Relaxed structures from a DFT study of an O vacancy near the interface of orthorhombic Hf0.5Zr0.5O2(100) on amorphous SiO2

They can include metastable forms and reference structures, such as a clean host or a free molecule. Learned potentials proposed many of the starting structures, and made any amorphous part.

A periodic cell (Hf50O347Si74Zr50), relaxed in HSE06:
521
Lattice="11.3553 11.343 0 -11.2586 11.343 0 0 0 25.8547" pbc="T T T"
O -1.607 7.978 0.025
O -1.561 19.306 -0.001
O -0.049 21.591 0.047
O 2.896 6.007 0.121
O -0.089 10.245 0.055
O -4.499 12.39 0.129
O 2.93 17.332 0.149
O -6.353 7.644 0.238
O 4.968 7.658 0.247
O 6.803 12.412 0.193
O -1.939 13.2 0.245
O 0.372 6.79 0.302
O -4.037 8.84 0.256
O 7.284 8.855 0.281
O 9.372 13.234 0.292
O 0.404 18.112 0.305
O -8.847 10.918 0.379
O 2.463 10.931 0.379
O -6.332 15.486 0.394
O 4.95 15.473 0.416
Zr -2.14 15.445 0.942
Zr -2.178 4.128 0.962
Hf 1.117 4.986 0.965
Zr -8.843 13.173 0.964
Zr 2.465 13.171 0.959
Hf 1.146 16.311 0.965
Hf -7.747 9.285 1.059
Hf 3.569 9.307 1.079
Zr -0.006 8.586 1.212
Zr 0.038 19.924 1.193
Zr 4.65 5.843 1.29
Zr -4.47 10.692 1.272
Zr 6.841 10.696 1.302
Hf -5.332 14.116 1.337
Zr 4.693 17.18 1.301
Hf -3.077 7.391 1.405
Hf -0.797 11.938 1.434
Hf 10.516 11.941 1.444
Hf 5.965 14.126 1.378
Hf -3.023 18.728 1.403
O -2.515 10.739 1.747
O -0.382 3.719 1.849
O 8.797 10.751 1.762
O -7.007 12.961 1.781
O 4.291 12.957 1.794
O -0.35 15.042 1.847
O -4.717 6.199 1.873
O 1.869 8.46 1.89
O -4.668 17.55 1.873
O 1.906 19.794 1.888
O 2.022 3.395 2.45
O -5.983 10.088 2.403
O 5.324 10.088 2.423
O -3.574 14.666 2.414
O 7.74 14.669 2.443
O 0.93 1.088 2.463
O 0.977 12.429 2.464
O 2.061 14.743 2.456
O -2.419 5.611 2.591
O 3.182 5.58 2.626
O -1.401 7.928 2.566
O -2.372 16.946 2.594
O -1.349 19.268 2.556
O -7.156 7.917 2.665
O 4.159 7.913 2.674
O -0.28 10.229 2.696
O -4.775 12.365 2.728
O 3.246 16.924 2.654
O -0.226 21.567 2.692
O 6.522 12.368 2.762
O 0.702 6.162 2.929
O 0.75 17.49 2.935
O -3.818 8.684 2.964
O 7.495 8.686 2.97
O -8.29 10.749 3.032
O 3.016 10.744 3.033
O -5.967 15.394 2.988
O 5.34 15.39 3.011
O -1.511 1.633 3.107
O -1.47 12.971 3.097
Zr 0.256 2.849 3.622
Zr 2.424 7.327 3.621
Zr -6.662 11.853 3.611
Zr 4.639 11.852 3.628
Zr 0.303 14.186 3.622
Zr -4.202 16.457 3.65
Zr 2.467 18.667 3.621
Zr -4.25 5.117 3.659
Zr -2.043 9.691 3.726
Zr 9.27 9.691 3.729
Hf 3.434 4.077 4.008
Hf -1.002 6.301 4.022
Hf -5.656 8.592 3.965
Hf 5.658 8.59 3.974
Hf -10.049 10.878 3.987
Hf 1.255 10.881 3.989
Hf -3.309 13.153 4.019
Hf 8.002 13.157 4.032
Hf 3.475 15.421 4.027
Hf -0.955 17.638 4.024
O -0.956 4.249 4.528
O -5.471 6.538 4.478
O 5.843 6.534 4.48
O 1.264 8.799 4.506
O -3.201 11.106 4.527
O 8.113 11.104 4.537
O -7.74 13.336 4.464
O 3.562 13.336 4.478
O -0.904 15.585 4.534
O 1.311 20.137 4.51
O 0.516 1.282 5.029
O -6.238 10.346 5.025
O 5.072 10.345 5.037
O 0.561 12.625 5.038
O 2.769 5.814 5.106
O -1.73 8.094 5.056
O -3.952 14.902 5.052
O 7.351 14.905 5.065
O 2.803 17.158 5.119
O -1.68 19.433 5.056
O 1.689 3.551 5.232
O -2.829 5.826 5.224
O -2.777 17.164 5.234
O -7.353 8.079 5.27
O 3.962 8.079 5.277
O -0.584 10.378 5.277
O -5.058 12.639 5.336
O 1.734 14.89 5.251
O -0.535 21.718 5.278
O 6.251 12.637 5.356
O 0.202 6.54 5.709
O -4.332 8.83 5.665
O 6.978 8.825 5.675
O -8.825 11.095 5.715
O 2.483 11.097 5.718
O -6.561 15.61 5.707
O 4.739 15.611 5.718
O 0.242 17.876 5.72
O -2.079 13.371 5.753
O 9.231 13.376 5.757
Zr -2.2 4.085 6.305
Zr 4.583 6.341 6.286
Zr 0.079 8.633 6.274
Zr -4.454 10.89 6.286
Zr 6.858 10.888 6.298
Zr -8.949 13.144 6.284
Zr 2.355 13.141 6.296
Zr -2.15 15.422 6.306
Zr 4.618 17.688 6.288
Zr 0.126 19.971 6.277
Hf -3.189 7.43 6.592
Hf -7.66 9.679 6.616
Hf 3.652 9.682 6.621
Hf -0.893 11.976 6.619
Hf 10.416 11.977 6.615
Hf -3.133 18.769 6.601
Hf 1.367 5.138 6.655
Hf -5.401 14.225 6.666
Hf 5.903 14.225 6.674
Hf 1.406 16.478 6.67
O -4.887 6.249 7.117
O 1.924 8.574 7.135
O -4.828 17.59 7.123
O 1.967 19.917 7.145
O -0.361 4.001 7.174
O -2.631 10.849 7.176
O 8.678 10.852 7.188
O -7.125 13.103 7.189
O 4.173 13.107 7.205
O -0.324 15.34 7.198
O 0.826 1.143 7.595
O -1.417 7.965 7.636
O -5.905 10.244 7.649
O 0.873 12.486 7.617
O -1.364 19.304 7.648
O 3.145 5.673 7.686
O 5.403 10.248 7.659
O -3.635 14.787 7.724
O 7.668 14.789 7.723
O 3.185 17.013 7.691
O -2.54 5.699 7.842
O -0.272 10.227 7.833
O -0.225 21.568 7.832
O 1.986 3.407 7.939
O -7.043 7.99 7.875
O 4.271 7.993 7.878
O -2.482 17.037 7.866
O -4.743 12.515 7.983
O 6.559 12.517 7.997
O 2.021 14.75 7.969
O 0.759 6.289 8.333
O -3.793 8.581 8.32
O 7.522 8.587 8.325
O -1.534 1.777 8.419
O -8.24 10.836 8.371
O 3.064 10.835 8.379
O -1.49 13.119 8.425
O -6.012 15.32 8.422
O 5.283 15.317 8.43
O 0.8 17.624 8.352
Zr 0.178 2.894 8.949
Zr -4.376 5.232 8.917
Zr 2.5 7.445 8.881
Zr -2.09 9.747 8.884
Zr 9.225 9.744 8.889
Zr -4.315 16.571 8.929
Zr 2.546 18.772 8.893
Zr -6.519 11.991 8.961
Zr 4.78 11.996 8.978
Zr 0.22 14.228 8.971
Hf -1.097 6.426 9.174
Hf -10.085 10.826 9.152
Hf 1.218 10.841 9.165
Hf -1.047 17.764 9.206
Hf -5.608 8.713 9.29
Hf 5.706 8.72 9.293
Hf 3.425 4.05 9.351
Hf -3.333 13.28 9.359
Hf 7.979 13.283 9.355
Hf 3.468 15.379 9.373
O -5.613 6.621 9.691
O 5.716 6.629 9.694
O 1.222 8.79 9.658
O 1.264 20.116 9.668
O -0.991 4.369 9.823
O -0.905 15.706 9.896
O -3.017 11.29 9.96
O 8.311 11.296 9.975
O -7.721 13.327 9.991
O 3.566 13.315 10.018
O 0.638 1.225 10.104
O 0.653 12.568 10.148
O -1.707 8.163 10.222
O -6.138 10.481 10.24
O 5.176 10.484 10.248
O -1.647 19.503 10.236
O 2.737 5.844 10.255
O 2.766 17.165 10.263
O -2.895 5.984 10.396
O -0.599 10.385 10.36
O -3.945 15.064 10.432
O 7.351 15.065 10.417
O -2.832 17.316 10.423
O -0.541 21.728 10.366
O 1.609 3.559 10.629
O -7.421 8.208 10.555
O 3.897 8.219 10.554
O -5.065 12.815 10.636
O 6.247 12.814 10.642
O 1.647 14.876 10.685
O -4.284 8.979 10.935
O 7.034 8.981 10.941
O 0.012 6.568 11.002
O -6.594 15.671 11.049
O -2.14 2.235 11.14
O -9.028 10.865 11.123
O 2.264 10.872 11.137
O -2.096 13.566 11.144
O 4.71 15.662 11.056
O 0.052 17.892 11.058
Zr 0.119 8.674 11.438
Zr -2.261 4.297 11.492
Zr 4.457 6.428 11.451
Zr -9.081 12.912 11.511
Zr -2.203 15.618 11.537
Zr 4.478 17.753 11.454
Zr 0.175 20.017 11.456
Zr 2.196 12.918 11.562
Zr -4.568 10.985 11.68
Zr 6.741 10.985 11.688
Hf -1.256 11.775 11.667
Hf 10.038 11.777 11.658
Hf -3.087 7.571 11.822
Hf -3.025 18.919 11.838
Hf 1.235 5.29 11.857
Hf 1.226 16.565 11.921
Hf -5.352 14.418 12.117
Hf 5.96 14.413 12.118
O -4.94 6.394 12.15
O 6.38 6.411 12.164
O 1.808 8.263 12.291
Hf -7.962 9.517 12.322
Hf 3.337 9.523 12.326
O 1.857 19.614 12.311
O -0.44 4.021 12.515
O 0.278 1.516 12.6
O -2.851 11.153 12.58
O 8.459 11.156 12.59
O 0.301 12.816 12.685
O -0.457 15.269 12.714
O 2.998 5.866 12.837
O 3.007 17.171 12.837
O -1.43 8.192 12.868
O -0.353 10.329 12.925
O -1.38 19.571 12.888
O -0.287 21.707 12.935
O -2.535 5.827 12.984
O -7.797 12.38 12.972
O 3.508 12.372 12.995
O -2.483 17.181 13.004
O -6.154 10.425 13.08
O 5.154 10.425 13.084
O -5.184 12.64 13.14
O 6.127 12.638 13.142
O -6.706 7.749 13.186
O 4.613 7.776 13.189
O -3.808 15.187 13.248
O 7.506 15.176 13.242
O 1.892 3.322 13.279
Si 0.284 2.9 13.41
O 1.908 14.622 13.351
O -4.034 8.307 13.513
O 7.287 8.324 13.528
Si -5.21 7.256 13.562
Si 6.104 7.279 13.574
Si 0.3 14.14 13.629
O -6.723 14.816 13.576
O 4.578 14.802 13.571
O 0.794 5.891 13.772
Si -6.479 11.88 13.782
Si 4.837 11.878 13.791
O 0.827 17.2 13.828
Si -1.001 9.292 14.001
Si -0.933 20.674 14.016
Si -3.491 5.185 14.148
O -8.604 9.886 14.187
O 2.678 9.898 14.18
Si -3.452 16.539 14.156
Si 2.263 6.186 14.329
Si 2.31 17.49 14.344
Si 3.168 3.57 14.385
Si 3.223 14.882 14.402
O -4.821 6.048 14.611
O -4.774 17.409 14.622
O 0.268 8.758 14.824
O 0.335 20.11 14.826
O -0.278 2.703 14.86
O -2.151 9.616 15.088
O 9.194 9.683 15.116
O 2.896 4.951 15.171
O 2.488 7.503 15.22
Si 1.83 8.995 15.198
O 2.959 16.265 15.188
O 2.558 18.816 15.206
Si 1.906 20.305 15.188
O -6.515 12.035 15.408
O 4.834 12.028 15.42
O -2.612 5.04 15.493
O 2.961 13.72 15.497
O -8.376 13.761 15.487
O -2.571 16.374 15.498
Si -0.104 13.307 15.849
O 0.358 11.755 15.902
O -10.898 11.675 15.99
Si -0.241 1.807 16.201
O -1.689 13.288 16.232
Si -7.148 13.205 16.368
Si 4.196 13.191 16.385
O -1.832 18.779 16.44
O -1.788 7.405 16.467
Si -2.13 8.99 16.596
O 9.568 12.965 16.622
O -6.147 14.484 16.551
O 5.153 14.506 16.556
Si -2.081 20.374 16.612
Si -1.899 5.818 16.736
O 1.708 9.683 16.684
Si -1.865 17.197 16.718
O 1.812 20.923 16.705
O 0.679 14.215 16.947
O -0.411 16.544 16.993
O -0.504 5.061 17.063
Si 0.463 10.641 17.1
Si 0.582 21.873 17.154
O 0.556 2.685 17.296
O -0.923 9.798 17.335
O -3.565 9.167 17.381
O 7.758 9.252 17.408
O -3.721 14.388 17.371
O 7.569 14.444 17.385
O -0.831 21.078 17.386
Si -2.39 13.57 17.673
Si -5.18 14.891 17.78
Si 6.105 14.955 17.784
O -7.599 12.78 17.871
O 3.754 12.757 17.889
Si 8.78 13.542 17.902
Si -0.055 15.27 17.939
Si -0.201 3.857 18.118
O -2.678 5.615 18.12
O -2.599 16.92 18.116
O -5.133 16.467 18.168
O 6.149 16.536 18.168
O -10.474 11.363 18.512
O 0.684 11.5 18.466
O -2.759 12.222 18.472
O -1.348 14.474 18.523
O -1.534 3.135 18.726
O 8.2 12.301 18.736
Si -4.258 8.96 18.86
Si 7.092 8.958 18.884
Si -3.968 5.864 19.019
Si -3.905 17.168 18.999
O -5.671 14.046 19.065
O 5.612 14.125 19.075
O 7.307 7.406 19.211
O -5.871 9.039 19.167
O 5.493 9.12 19.217
O 0.833 15.705 19.196
O 0.703 4.364 19.327
O -3.966 7.442 19.301
Si -7.014 13.192 19.344
Si 4.316 13.21 19.36
O 1.354 6.912 19.678
O 1.351 18.251 19.659
O -3.597 10.093 19.804
O 0.744 9.426 19.882
O 7.861 9.948 19.906
Si -2.724 11.446 19.891
Si 0.326 10.965 19.956
Si 8.538 11.403 20.029
O 0.626 20.719 20.042
Si 0.394 22.298 19.998
O -6.616 11.845 20.111
O 10.11 11.266 20.207
O 4.77 11.898 20.158
O -1.231 11.053 20.276
Si 1.254 16.773 20.311
O -3.847 5.116 20.437
Si 1.198 5.459 20.372
O -8.221 8.712 20.443
O -7.934 14.022 20.403
O 3.348 14.009 20.4
O -3.774 16.47 20.443
Si 1.599 8.261 20.539
O 3.153 8.702 20.494
Si -6.615 8.779 20.607
Si 1.596 19.572 20.562
Si 4.752 8.827 20.651
O 2.647 5.099 20.948
O 2.713 16.448 20.892
O -10.174 11.749 21.144
O 1.066 11.776 21.125
O -3.246 12.413 21.062
O -6.157 15.729 21.231
O 8.009 12.191 21.308
O 5.142 15.684 21.259
Si 3.594 3.916 21.449
O -6.098 7.437 21.357
O 5.301 7.486 21.373
Si 3.621 15.252 21.44
O 0.2 5.575 21.645
O 0.267 16.833 21.605
O -6.22 9.928 21.681
O 5.112 9.979 21.736
Si -6.546 11.496 21.692
Si 4.748 11.54 21.741
Si -4.652 15.997 21.711
Si 6.649 15.971 21.711
O 0.974 8.031 22.024
O 1.074 19.266 22.068
O 7.324 14.614 22.246
Si -3.965 13.038 22.343
O -4.01 14.639 22.27
O -7.932 11.769 22.424
O 3.314 11.766 22.385
O -5.435 12.386 22.448
Si 7.292 13.023 22.45
Si -9.512 11.981 22.583
Si 1.74 11.986 22.565
O 5.782 12.466 22.567
Si 0.445 6.694 22.8
Si 0.504 17.925 22.796
O -4.792 5.773 22.854
Si -5.83 7.019 22.902
Si 5.52 7.049 22.917
O -4.724 17.129 22.867
O 3.386 3.669 23.043
O 3.377 15.018 23.029
O 1.425 2.114 23.165
O 1.427 13.457 23.163
O 4.129 6.722 23.65
O -0.896 6.782 23.689
O -10.044 10.909 23.686
O 1.234 10.911 23.68
O -3.146 12.736 23.719
O -0.849 18.048 23.668
O 4.152 18.019 23.66
O 1.645 6.325 23.797
O -5.13 8.219 23.757
O 6.22 8.238 23.783
O 8.132 12.758 23.809
O 1.678 17.554 23.827
Si 2.523 2.848 24.149
Si 2.534 14.185 24.14
Si 2.859 6.981 24.654
Si 2.879 18.274 24.66
O -7.935 13.086 24.993
O 3.347 13.081 24.974
O 2.707 8.499 25.176
Si -3.311 13.226 25.235
O 2.721 19.8 25.167
Si -1.095 6.445 25.279
Si -5.42 8.671 25.262
Si 5.905 8.689 25.282
Si -10.155 11.087 25.272
Si 1.153 11.088 25.27
Si 7.988 13.254 25.311
Si -1.054 17.765 25.27
O 1.876 3.579 25.502
O -0.605 4.807 25.546
O 1.907 14.912 25.505
O -0.566 16.126 25.541
O -6.091 10.093 25.644
O -3.795 14.724 25.619
O 5.235 10.112 25.666
O 7.5 14.753 25.671
O 0.6 1.208 25.792
O -2.645 5.895 25.831
O 0.645 12.55 25.794
O -2.603 17.223 25.833
